Relaxed structures from a DFT study of these cases:
- the reaction Al(hfac)* + Hhfac(g) → Al(hfac)2* + H* (on O) at a top Al atom (originally bonded to 3 O) on bare α-Al2O3(0001)
- a top Al atom (originally bonded to 3 O) carrying 1 hfac (the surface has 1 H on its O atoms) on bare α-Al2O3(0001)
- a top Al atom (originally bonded to 3 O) carrying 2 hfac (the surface has 2 H on its O atoms) on bare α-Al2O3(0001)

They can include metastable forms and reference structures, such as a clean host or a free molecule. Learned potentials proposed many of the starting structures, and made any amorphous part.

A slab (Al56C10F12H4O88), relaxed in r2SCAN+rVV10 with the first 35 atoms held:
170
Lattice="12.5758 0 0 -6.2879 10.891 0 0 0 27.5" pbc="T T F"
Al 0.001 0 6
Al 8.085 1.556 6
Al 3.594 3.112 6
Al -0.897 4.668 6
Al 7.187 6.224 6
Al 2.696 7.78 6
Al -1.796 9.335 6
O 11.002 0.59 6.137
O 1.299 1.069 6.137
O 3.871 1.453 6.137
O 6.511 2.146 6.137
O 9.383 2.625 6.137
O -0.621 3.009 6.137
O 2.019 3.702 6.137
O 4.892 4.181 6.137
O 7.464 4.565 6.137
O -2.472 5.258 6.137
O 0.401 5.737 6.137
O 2.972 6.121 6.137
O 5.612 6.814 6.137
O -4.091 7.293 6.137
O -1.519 7.677 6.137
O 1.121 8.369 6.137
O 3.994 8.848 6.137
O 6.565 9.233 6.137
O -3.37 9.925 6.137
O -0.498 10.404 6.137
O 2.074 10.789 6.137
Al 5.391 1.038 7.002
Al 0.899 2.594 7.002
Al 8.984 4.149 7.002
Al 4.492 5.705 7.002
Al 0.001 7.261 7.002
Al -4.491 8.817 7.002
Al 3.594 10.373 7.002
Al 2.695 0.519 7.283
Al 10.781 2.074 7.281
Al 6.29 3.633 7.285
Al 1.799 5.189 7.282
Al -2.698 6.743 7.282
Al 5.392 8.297 7.284
Al 0.899 9.852 7.283
O 4.282 0.065 8.28
O 6.797 0.56 8.282
O 9.597 0.933 8.282
O -0.217 1.617 8.285
O 2.302 2.115 8.283
O 5.103 2.49 8.285
O 7.872 3.173 8.288
O 10.382 3.672 8.277
O 0.611 4.041 8.28
O 3.379 4.731 8.278
O 5.891 5.229 8.281
O 8.696 5.6 8.282
O -1.111 6.293 8.268
O 1.402 6.782 8.282
O 4.202 7.159 8.283
O 6.968 7.841 8.283
O -3.092 8.34 8.276
O -0.287 8.718 8.286
O 2.485 9.399 8.278
O 4.995 9.896 8.278
O -4.776 10.268 8.275
Al -0.901 4.679 9.13
Al 8.094 1.555 9.167
Al 3.589 3.117 9.175
Al 7.179 6.224 9.193
Al 2.693 7.78 9.182
Al -1.804 9.334 9.172
Al -6.279 10.882 9.171
Al 5.396 1.034 9.569
Al 0.899 2.59 9.599
Al 8.986 4.161 9.61
Al 4.491 5.715 9.579
Al 0.01 7.268 9.606
Al -4.495 8.817 9.595
Al 3.596 10.355 9.574
O 8.389 0.098 10.488
O 11.171 0.465 10.478
O 1.11 0.965 10.467
O 3.899 1.653 10.49
O 6.696 2.031 10.473
O 9.213 2.529 10.488
O -0.65 3.215 10.469
O 2.198 3.59 10.47
O 4.708 4.095 10.478
O 7.477 4.786 10.47
O -2.271 5.172 10.455
O 0.208 5.631 10.462
O 2.983 6.319 10.484
O 5.78 6.684 10.494
O 8.298 7.187 10.462
O -1.519 7.879 10.464
O 1.316 8.263 10.454
O 3.817 8.757 10.49
O 6.571 9.44 10.469
O -3.186 9.813 10.464
O -0.675 10.321 10.493
Al 10.795 2.038 11.423
Al 6.3 3.654 11.418
Al -2.719 6.772 11.393
Al 2.689 0.505 11.472
Al 1.781 5.183 11.485
Al 5.416 8.277 11.481
Al 0.897 9.817 11.486
Al 8.107 1.54 11.743
Al -0.884 4.676 11.658
Al 0.014 0.002 11.754
Al 3.592 3.109 11.76
Al 7.272 6.172 11.824
Al 2.677 7.759 11.766
Al -1.79 9.314 11.758
H 9.465 3.677 12.412
O 7.752 3.129 12.534
O 6.981 0.449 12.624
Al 5.39 1.025 12.637
O 9.629 1.154 12.625
O -0.406 1.564 12.601
O 2.472 1.998 12.609
O 5.145 2.699 12.605
O 0.575 4.215 12.595
O 3.191 4.631 12.63
O 6.091 5.091 12.641
O 8.815 5.821 12.64
O 1.529 6.657 12.596
O 4.215 7.357 12.625
O 6.819 7.729 12.618
O -2.925 8.233 12.617
O -0.275 8.861 12.59
O 2.296 9.294 12.629
O 5.187 9.783 12.63
O -4.767 10.472 12.614
O -2.198 10.841 12.629
O 10.418 3.713 12.679
Al 4.509 5.696 12.701
O -1.29 6.153 12.724
Al 3.602 10.364 12.693
Al 0.916 2.585 12.94
Al -4.496 8.824 12.929
Al 0.033 7.267 13.161
H 7.481 3.253 13.446
Al -2.556 5.281 13.804
F 1.01 2.531 14.94
O 8.874 4.21 14.924
O -1.085 4.692 14.929
F -4.625 9.028 14.942
O 0.055 7.464 14.975
O -2.732 6.676 15.074
F 7.117 2.136 15.337
F 1.398 9.841 15.497
C 9.196 3.232 15.645
C -1.028 3.629 15.587
C -2.768 7.747 15.692
C -0.392 8.33 15.771
C 10.487 2.817 15.968
C 0.391 3.243 16.011
C -4.194 8.222 16.028
F 7.521 7.239 16.126
C -1.716 8.565 16.113
F 1.159 4.279 16.24
C 8.004 2.501 16.275
C 0.701 9.191 16.428
H 10.647 1.936 16.566
H -1.942 9.404 16.752
F 8.374 1.408 16.948
F 0.445 2.402 17.029
F 7.378 3.323 17.131
F 1.543 8.403 17.113
F -4.285 9.011 17.085
F 0.198 10.095 17.284

A slab (Al56C10F12H4O88), relaxed in r2SCAN+rVV10 with the first 35 atoms held:
170
Lattice="12.5758 0 0 -6.2879 10.891 0 0 0 27.5" pbc="T T F"
Al 0.001 0 6
Al 8.085 1.556 6
Al 3.594 3.112 6
Al -0.897 4.668 6
Al 7.187 6.224 6
Al 2.696 7.78 6
Al -1.796 9.335 6
O 11.002 0.59 6.137
O 1.299 1.069 6.137
O 3.871 1.453 6.137
O 6.511 2.146 6.137
O 9.383 2.625 6.137
O -0.621 3.009 6.137
O 2.019 3.702 6.137
O 4.892 4.181 6.137
O 7.464 4.565 6.137
O -2.472 5.258 6.137
O 0.401 5.737 6.137
O 2.972 6.121 6.137
O 5.612 6.814 6.137
O -4.091 7.293 6.137
O -1.519 7.677 6.137
O 1.121 8.369 6.137
O 3.994 8.848 6.137
O 6.565 9.233 6.137
O -3.37 9.925 6.137
O -0.498 10.404 6.137
O 2.074 10.789 6.137
Al 5.391 1.038 7.002
Al 0.899 2.594 7.002
Al 8.984 4.149 7.002
Al 4.492 5.705 7.002
Al 0.001 7.261 7.002
Al -4.491 8.817 7.002
Al 3.594 10.373 7.002
Al 2.699 0.508 7.289
Al 10.773 2.073 7.282
Al 6.293 3.628 7.278
Al 1.802 5.196 7.277
Al -2.697 6.749 7.285
Al 5.39 8.299 7.284
Al 0.897 9.852 7.29
O 4.276 0.063 8.284
O 6.79 0.559 8.278
O 9.6 0.935 8.277
O -0.21 1.614 8.296
O 2.296 2.124 8.282
O 5.113 2.491 8.274
O 7.886 3.171 8.272
O 10.413 3.657 8.301
O 0.599 4.038 8.281
O 3.361 4.711 8.288
O 5.888 5.229 8.272
O 8.705 5.596 8.274
O -1.112 6.3 8.266
O 1.403 6.78 8.285
O 4.198 7.152 8.272
O 6.968 7.847 8.283
O -3.097 8.351 8.282
O -0.284 8.712 8.283
O 2.481 9.401 8.278
O 4.989 9.889 8.278
O -4.787 10.291 8.307
Al -0.9 4.721 9.146
Al 8.091 1.549 9.154
Al 3.62 3.084 9.171
Al 7.196 6.226 9.164
Al 2.692 7.794 9.18
Al -1.794 9.333 9.193
Al 6.251 10.868 9.2
Al 0.895 2.588 9.48
Al 5.399 1.014 9.62
Al 8.991 4.133 9.617
Al 4.491 5.72 9.556
Al 0.003 7.283 9.624
Al -4.483 8.822 9.618
Al 3.584 10.364 9.617
O 6.716 2.059 10.444
O 4.665 4.093 10.449
O 7.451 4.762 10.43
O -2.262 5.126 10.435
O 0.218 5.602 10.449
O 8.356 0.103 10.467
O 11.175 0.469 10.478
O 3.878 1.672 10.455
O 9.198 2.517 10.501
O 2.096 3.551 10.548
O 2.991 6.322 10.456
O 5.775 6.689 10.474
O 8.306 7.175 10.463
O -1.525 7.884 10.466
O 1.315 8.267 10.477
O 3.807 8.736 10.475
O 6.568 9.46 10.483
O -3.185 9.821 10.499
O -0.675 10.287 10.479
O 1.126 1.065 10.574
O -0.497 3.159 10.624
Al 6.254 3.645 11.331
Al 1.818 5.247 11.39
Al -2.689 6.735 11.479
Al 5.378 8.284 11.483
Al 0.884 9.854 11.518
Al 2.76 0.474 11.56
Al 10.746 2.042 11.558
Al 8.085 1.523 11.705
Al -0.975 4.687 11.735
Al 7.216 6.188 11.741
Al 3.621 3.062 11.792
Al 2.665 7.804 11.779
Al -1.767 9.318 11.792
Al 6.267 10.833 11.822
Al 0.902 2.468 12.025
O 5.189 2.672 12.548
O 6.949 0.487 12.608
O -0.4 1.497 12.619
O 2.464 1.989 12.606
O 7.736 3.16 12.65
O -2.044 3.569 12.63
O 0.628 4.176 12.634
O 3.176 4.623 12.595
O 6.062 5.077 12.583
O 8.718 5.727 12.576
O -1.266 6.201 12.581
O 1.53 6.641 12.575
O 4.193 7.346 12.624
O 6.791 7.719 12.595
O -2.915 8.204 12.643
O -0.256 8.874 12.645
O -4.759 10.405 12.649
O 9.562 1.126 12.651
Al 4.488 5.689 12.696
O 2.305 9.322 12.665
O 5.128 9.751 12.655
O -2.131 10.861 12.664
Al -4.49 8.756 12.966
Al 3.59 10.379 13.026
Al 5.408 1.055 13.138
Al 0.001 7.241 13.125
H 7.096 3.024 13.366
Al 9.138 4.236 13.379
H 0.883 4.428 13.527
O 5.723 1.499 14.888
O 8.608 2.989 14.916
O -2.687 5.28 14.857
O 0.083 6.966 14.93
F -4.473 8.116 15.026
F 3.808 10.845 15.002
F 11.061 1.947 15.089
F 7.339 6.052 15.086
C 8.7 1.891 15.492
C -2.885 6.34 15.473
C 10.108 1.257 15.627
C 8.232 6.848 15.626
C 6.346 1.103 15.912
C -0.591 7.23 15.965
C 7.702 1.162 16.172
C -1.951 7.113 16.188
F -1.468 10.259 16.438
F 1.031 8.809 16.686
F 10.405 0.976 16.891
F 7.914 7.055 16.901
C 5.425 0.453 16.956
H 8.053 0.514 16.964
H -2.346 7.698 17.008
C 0.294 7.766 17.102
F 4.47 1.325 17.299
F 1.141 6.796 17.477
F 6.062 0.083 18.072
F -0.397 8.146 18.182

A slab (Al56C10F12H4O88), relaxed in r2SCAN+rVV10 with the first 35 atoms held:
170
Lattice="12.5758 0 0 -6.2879 10.891 0 0 0 27.5" pbc="T T F"
Al 0.001 0 6
Al 8.085 1.556 6
Al 3.594 3.112 6
Al -0.897 4.668 6
Al 7.187 6.224 6
Al 2.696 7.78 6
Al -1.796 9.335 6
O 11.002 0.59 6.137
O 1.299 1.069 6.137
O 3.871 1.453 6.137
O 6.511 2.146 6.137
O 9.383 2.625 6.137
O -0.621 3.009 6.137
O 2.019 3.702 6.137
O 4.892 4.181 6.137
O 7.464 4.565 6.137
O -2.472 5.258 6.137
O 0.401 5.737 6.137
O 2.972 6.121 6.137
O 5.612 6.814 6.137
O -4.091 7.293 6.137
O -1.519 7.677 6.137
O 1.121 8.369 6.137
O 3.994 8.848 6.137
O 6.565 9.233 6.137
O -3.37 9.925 6.137
O -0.498 10.404 6.137
O 2.074 10.789 6.137
Al 5.391 1.038 7.002
Al 0.899 2.594 7.002
Al 8.984 4.149 7.002
Al 4.492 5.705 7.002
Al 0.001 7.261 7.002
Al -4.491 8.817 7.002
Al 3.594 10.373 7.002
Al 2.694 0.52 7.284
Al 10.783 2.072 7.281
Al 6.289 3.633 7.284
Al 1.8 5.188 7.282
Al -2.698 6.744 7.281
Al 5.392 8.298 7.285
Al 0.899 9.851 7.283
O 4.281 0.063 8.283
O 6.794 0.56 8.282
O 9.597 0.934 8.281
O -0.216 1.617 8.282
O 2.306 2.113 8.285
O 5.102 2.49 8.287
O 7.87 3.173 8.289
O 10.379 3.674 8.274
O 0.614 4.043 8.274
O 3.381 4.734 8.276
O 5.893 5.227 8.28
O 8.694 5.6 8.284
O -1.111 6.294 8.266
O 1.403 6.785 8.28
O 4.204 7.16 8.283
O 6.968 7.839 8.285
O -3.092 8.337 8.28
O -0.289 8.72 8.29
O 2.485 9.399 8.278
O 4.996 9.897 8.278
O -4.775 10.264 8.275
Al -0.896 4.677 9.116
Al 8.093 1.553 9.167
Al 3.587 3.122 9.181
Al 7.176 6.222 9.191
Al 2.696 7.781 9.181
Al -1.809 9.335 9.176
Al -6.277 10.884 9.174
Al 5.391 1.035 9.563
Al 0.905 2.586 9.612
Al 8.987 4.159 9.605
Al 4.489 5.714 9.58
Al 0.015 7.27 9.604
Al -4.499 8.82 9.596
Al 3.599 10.356 9.575
O -0.656 3.218 10.444
O 8.387 0.099 10.484
O 11.17 0.466 10.477
O 1.109 0.954 10.458
O 3.905 1.646 10.505
O 6.689 2.028 10.475
O 9.208 2.531 10.49
O 2.209 3.595 10.456
O 4.709 4.097 10.479
O 7.482 4.781 10.48
O -2.268 5.182 10.453
O 0.216 5.634 10.454
O 2.985 6.322 10.485
O 5.783 6.68 10.494
O 8.298 7.181 10.465
O -1.516 7.877 10.469
O 1.317 8.266 10.457
O 3.819 8.757 10.488
O 6.571 9.438 10.472
O -3.19 9.804 10.474
O -0.679 10.327 10.502
Al 10.807 2.038 11.424
Al 6.289 3.651 11.419
Al -2.722 6.773 11.369
Al 2.671 0.518 11.495
Al 1.785 5.173 11.494
Al 5.421 8.284 11.479
Al 0.899 9.818 11.488
Al -0.85 4.659 11.629
Al 8.109 1.536 11.741
Al 0.016 0.026 11.765
Al 3.567 3.104 11.775
Al 7.266 6.166 11.821
Al 2.685 7.761 11.763
Al -1.798 9.313 11.765
H 9.442 3.702 12.323
O 6.973 0.451 12.619
Al 5.377 1.021 12.566
O 9.63 1.155 12.626
O -0.398 1.589 12.589
O 2.432 2.011 12.6
O 5.138 2.698 12.605
O 7.738 3.116 12.552
O 10.385 3.72 12.617
O 0.582 4.206 12.579
O 3.193 4.636 12.632
O 6.093 5.09 12.648
O 1.543 6.661 12.602
O 4.222 7.362 12.624
O 6.823 7.723 12.612
O -2.924 8.209 12.627
O -0.277 8.861 12.591
O 2.301 9.297 12.63
O 5.192 9.789 12.633
O -4.773 10.469 12.627
O -2.209 10.835 12.636
Al 4.511 5.699 12.696
O 8.813 5.805 12.661
O -1.246 6.131 12.74
Al 3.607 10.367 12.708
Al -4.497 8.822 12.922
Al 0.902 2.604 13.132
Al 0.057 7.277 13.167
H 7.402 3.153 13.449
Al -2.487 5.268 13.717
F -4.679 8.907 14.931
O 0.873 2.573 14.965
O -1.554 4.198 14.973
O -0.004 7.48 14.987
O -2.672 6.456 15.123
F 8.478 3.983 15.174
F 1.216 9.927 15.389
C -2.842 7.578 15.635
C 10.66 3.234 15.686
C -0.533 8.369 15.708
F 7.444 6.938 15.776
C 0.23 2.057 15.909
C -4.31 7.949 15.909
F 8.639 1.979 15.998
C 9.165 3.197 16.049
C -1.883 8.516 16.005
F 2.001 0.489 16.115
C -1.107 2.249 16.247
C 0.468 9.359 16.331
H -2.203 9.387 16.557
C 1.073 1.14 16.816
H 11.031 1.597 16.989
F -0.141 10.331 17.027
F -4.51 8.551 17.067
F 1.277 8.695 17.172
F 8.958 3.7 17.272
F 0.325 0.233 17.465
F 1.701 1.888 17.739

A slab (Al56C10F12H4O88), relaxed in r2SCAN+rVV10 with the first 35 atoms held:
170
Lattice="12.5758 0 0 -6.2879 10.891 0 0 0 27.5" pbc="T T F"
Al 0.001 0 6
Al 8.085 1.556 6
Al 3.594 3.112 6
Al -0.897 4.668 6
Al 7.187 6.224 6
Al 2.696 7.78 6
Al -1.796 9.335 6
O 11.002 0.59 6.137
O 1.299 1.069 6.137
O 3.871 1.453 6.137
O 6.511 2.146 6.137
O 9.383 2.625 6.137
O -0.621 3.009 6.137
O 2.019 3.702 6.137
O 4.892 4.181 6.137
O 7.464 4.565 6.137
O -2.472 5.258 6.137
O 0.401 5.737 6.137
O 2.972 6.121 6.137
O 5.612 6.814 6.137
O -4.091 7.293 6.137
O -1.519 7.677 6.137
O 1.121 8.369 6.137
O 3.994 8.848 6.137
O 6.565 9.233 6.137
O -3.37 9.925 6.137
O -0.498 10.404 6.137
O 2.074 10.789 6.137
Al 5.391 1.038 7.002
Al 0.899 2.594 7.002
Al 8.984 4.149 7.002
Al 4.492 5.705 7.002
Al 0.001 7.261 7.002
Al -4.491 8.817 7.002
Al 3.594 10.373 7.002
Al 2.699 0.509 7.289
Al 10.774 2.074 7.283
Al 6.293 3.629 7.279
Al 1.801 5.195 7.277
Al -2.698 6.749 7.285
Al 5.391 8.297 7.284
Al 0.895 9.852 7.288
O 4.276 0.065 8.28
O 6.795 0.558 8.279
O 9.602 0.934 8.278
O -0.215 1.613 8.304
O 2.293 2.124 8.284
O 5.113 2.49 8.274
O 7.889 3.171 8.273
O 10.413 3.657 8.303
O 0.596 4.035 8.283
O 3.361 4.711 8.289
O 5.888 5.229 8.271
O 8.706 5.595 8.273
O -1.113 6.299 8.266
O 1.402 6.777 8.278
O 4.197 7.154 8.274
O 6.968 7.847 8.28
O -3.098 8.353 8.28
O -0.285 8.712 8.277
O 2.484 9.4 8.275
O 4.989 9.892 8.281
O -4.787 10.292 8.308
Al 8.093 1.552 9.157
Al 3.62 3.084 9.173
Al -0.903 4.721 9.151
Al 7.198 6.226 9.163
Al 2.687 7.79 9.173
Al -1.794 9.335 9.19
Al 6.255 10.867 9.208
Al 0.891 2.589 9.486
Al 5.399 1.019 9.618
Al 8.991 4.132 9.623
Al 4.494 5.715 9.559
Al -0.005 7.278 9.621
Al -4.479 8.824 9.62
Al 3.59 10.366 9.595
O 6.72 2.057 10.44
O 7.451 4.762 10.433
O -2.263 5.125 10.441
O 0.216 5.598 10.445
O 8.375 0.095 10.475
O 11.163 0.46 10.503
O 3.877 1.671 10.455
O 9.208 2.515 10.507
O 2.095 3.552 10.548
O 4.669 4.09 10.453
O 2.987 6.322 10.45
O 5.778 6.689 10.469
O 8.306 7.176 10.456
O -1.531 7.887 10.457
O 1.312 8.259 10.459
O 3.809 8.747 10.484
O 6.571 9.462 10.482
O -3.184 9.828 10.5
O -0.679 10.288 10.466
O 1.119 1.065 10.58
O -0.503 3.159 10.644
Al 6.265 3.64 11.354
Al 1.814 5.24 11.389
Al -2.689 6.745 11.477
Al 5.393 8.274 11.478
Al 0.868 9.844 11.494
Al 2.764 0.478 11.567
Al 10.744 2.064 11.597
Al 8.088 1.533 11.71
Al -0.982 4.694 11.749
Al 7.215 6.191 11.737
Al 3.623 3.062 11.791
Al 2.66 7.775 11.765
Al -1.776 9.322 11.79
Al 6.281 10.839 11.832
Al 0.898 2.472 12.041
O 6.949 0.472 12.572
O -0.402 1.5 12.638
O 2.464 1.992 12.607
O 5.184 2.665 12.551
O 7.751 3.153 12.631
O 0.626 4.18 12.64
O 3.178 4.623 12.595
O 6.066 5.08 12.592
O 8.715 5.748 12.572
O -1.257 6.219 12.57
O 1.527 6.63 12.569
O 4.194 7.34 12.611
O 6.796 7.722 12.588
O -2.92 8.211 12.639
O -0.263 8.877 12.622
O 2.277 9.289 12.64
O 9.562 1.125 12.675
O -2.055 3.593 12.674
Al 4.491 5.685 12.714
O 5.149 9.74 12.661
O -4.75 10.409 12.65
O -2.123 10.868 12.676
Al 3.578 10.353 12.768
Al -4.493 8.761 12.992
Al 5.433 1.05 13.135
Al 0.009 7.255 13.125
H 7.192 2.969 13.403
Al 9.127 4.293 13.419
H 0.874 4.433 13.535
O 6.015 1.612 14.807
O -2.594 5.531 14.829
O 0.117 7.098 14.928
O 8.392 3.407 14.959
F -4.496 8.292 14.984
F 7.393 6.198 15.107
C -2.828 6.577 15.441
C 8.271 7.023 15.62
C -0.57 7.531 15.903
C 6.262 1.589 16.033
C 8.397 2.882 16.1
C -1.924 7.42 16.127
F 10.738 3.179 16.264
F -1.683 10.8 16.297
F 0.805 9.408 16.355
C 7.39 2.105 16.677
C 5.152 0.97 16.903
F 7.963 7.26 16.886
H -2.34 8.049 16.901
C 0.284 8.302 16.919
C 9.619 3.207 16.982
F 4.186 1.89 17.065
F 1.304 7.536 17.322
F 9.475 4.449 17.496
H 7.503 1.859 17.722
F 9.756 2.364 18.01
F -0.402 8.68 18.005
F 5.575 0.599 18.113

A slab (Al56C10F12H4O88), relaxed in r2SCAN+rVV10 with the first 35 atoms held:
170
Lattice="12.5758 0 0 -6.2879 10.891 0 0 0 27.5" pbc="T T F"
Al 0.001 0 6
Al 8.085 1.556 6
Al 3.594 3.112 6
Al -0.897 4.668 6
Al 7.187 6.224 6
Al 2.696 7.78 6
Al -1.796 9.335 6
O 11.002 0.59 6.137
O 1.299 1.069 6.137
O 3.871 1.453 6.137
O 6.511 2.146 6.137
O 9.383 2.625 6.137
O -0.621 3.009 6.137
O 2.019 3.702 6.137
O 4.892 4.181 6.137
O 7.464 4.565 6.137
O -2.472 5.258 6.137
O 0.401 5.737 6.137
O 2.972 6.121 6.137
O 5.612 6.814 6.137
O -4.091 7.293 6.137
O -1.519 7.677 6.137
O 1.121 8.369 6.137
O 3.994 8.848 6.137
O 6.565 9.233 6.137
O -3.37 9.925 6.137
O -0.498 10.404 6.137
O 2.074 10.789 6.137
Al 5.391 1.038 7.002
Al 0.899 2.594 7.002
Al 8.984 4.149 7.002
Al 4.492 5.705 7.002
Al 0.001 7.261 7.002
Al -4.491 8.817 7.002
Al 3.594 10.373 7.002
Al 2.691 0.521 7.283
Al 10.78 2.074 7.288
Al 6.292 3.632 7.281
Al 1.798 5.188 7.283
Al -2.693 6.74 7.281
Al 5.389 8.301 7.279
Al 0.903 9.85 7.282
O 4.276 0.066 8.284
O 6.789 0.565 8.279
O 9.6 0.936 8.274
O -0.203 1.621 8.284
O 2.317 2.111 8.301
O 5.097 2.487 8.288
O 7.863 3.165 8.296
O 10.386 3.668 8.293
O 0.624 4.042 8.287
O 3.379 4.725 8.278
O 5.892 5.22 8.273
O 8.696 5.596 8.285
O -1.11 6.286 8.285
O 1.4 6.782 8.276
O 4.206 7.153 8.266
O 6.961 7.848 8.268
O -3.093 8.344 8.273
O -0.295 8.724 8.291
O 2.483 9.402 8.263
O 4.996 9.901 8.273
O -4.778 10.277 8.286
Al 12.563 0.006 9.185
Al 8.104 1.539 9.18
Al 3.596 3.129 9.193
Al -0.877 4.657 9.186
Al 7.166 6.225 9.163
Al 2.701 7.787 9.156
Al -1.816 9.338 9.168
Al 5.397 1.039 9.523
Al 0.905 2.581 9.599
Al 8.983 4.127 9.617
Al 4.49 5.711 9.579
Al 0.026 7.261 9.608
Al -4.521 8.85 9.585
Al 3.605 10.369 9.6
O 2.982 6.316 10.449
O 8.273 7.207 10.398
O 1.319 8.276 10.429
O 3.821 8.738 10.444
O 8.375 0.107 10.454
O 11.186 0.489 10.47
O 1.131 0.965 10.508
O 6.65 2.014 10.512
O 9.183 2.512 10.486
O -0.597 3.215 10.494
O 2.209 3.571 10.497
O 4.714 4.092 10.477
O 7.489 4.787 10.486
O -2.26 5.158 10.458
O 0.19 5.643 10.5
O 5.787 6.681 10.467
O -1.529 7.885 10.463
O 6.553 9.454 10.461
O -3.19 9.782 10.49
O -0.679 10.352 10.509
O 3.946 1.62 10.551
Al -2.762 6.738 11.158
Al 5.395 8.291 11.447
Al 2.681 0.467 11.535
Al 10.778 2.078 11.489
Al 6.308 3.663 11.46
Al 1.793 5.198 11.477
Al 0.933 9.834 11.472
Al 2.703 7.772 11.713
Al 8.136 1.541 11.771
Al 3.608 3.115 11.803
Al -0.904 4.733 11.814
Al 7.263 6.189 11.781
Al -1.775 9.31 11.77
Al 6.271 10.872 11.772
Al 5.396 1.031 12.271
O 1.578 6.665 12.539
O 6.976 0.447 12.601
O 9.629 1.111 12.638
O -0.4 1.521 12.635
O 2.477 1.99 12.641
O 5.161 2.699 12.611
O 7.743 3.118 12.595
O -2.03 3.583 12.604
O 0.618 4.255 12.638
O 3.213 4.646 12.635
O 8.871 5.933 12.57
O 4.221 7.365 12.593
O 6.795 7.743 12.555
O -0.25 8.874 12.57
O 2.312 9.287 12.593
O 5.145 9.773 12.631
O -2.177 10.836 12.619
Al 0.9 2.592 12.731
H 9.618 3.858 12.68
O 6.109 5.125 12.659
O -2.925 8.24 12.699
O -4.788 10.418 12.659
Al 4.518 5.715 12.753
O -1.187 6.268 12.876
Al 3.582 10.353 12.962
Al -4.555 8.791 13.094
Al 0.191 7.354 13.245
H 7.359 3.053 13.473
Al -2.679 6.745 13.786
O -4.271 7.563 14.713
O 1.131 7.812 14.826
O -1.532 7.877 14.934
F 3.029 10.332 14.996
O -2.659 5.388 15.079
F 5.997 8.7 15.19
F -3.48 10.062 15.196
F 5.092 6.715 15.296
C 7.454 6.836 15.34
C 1.04 8.926 15.392
C -1.36 8.995 15.499
C 8.899 4.908 15.62
F 8.083 2.689 15.698
C 6.118 7.485 15.707
C -0.131 9.617 15.691
C 7.658 5.545 15.771
F 10.22 2.961 15.95
C 2.377 9.497 15.927
C -2.593 9.672 16.127
C 9.041 3.491 16.207
F 3.23 8.536 16.211
H -0.085 10.57 16.19
H 6.855 5.029 16.278
F -2.27 10.754 16.838
F 6.017 7.588 17.042
F -3.211 8.81 16.953
F 2.21 10.273 16.989
F 8.862 3.528 17.541
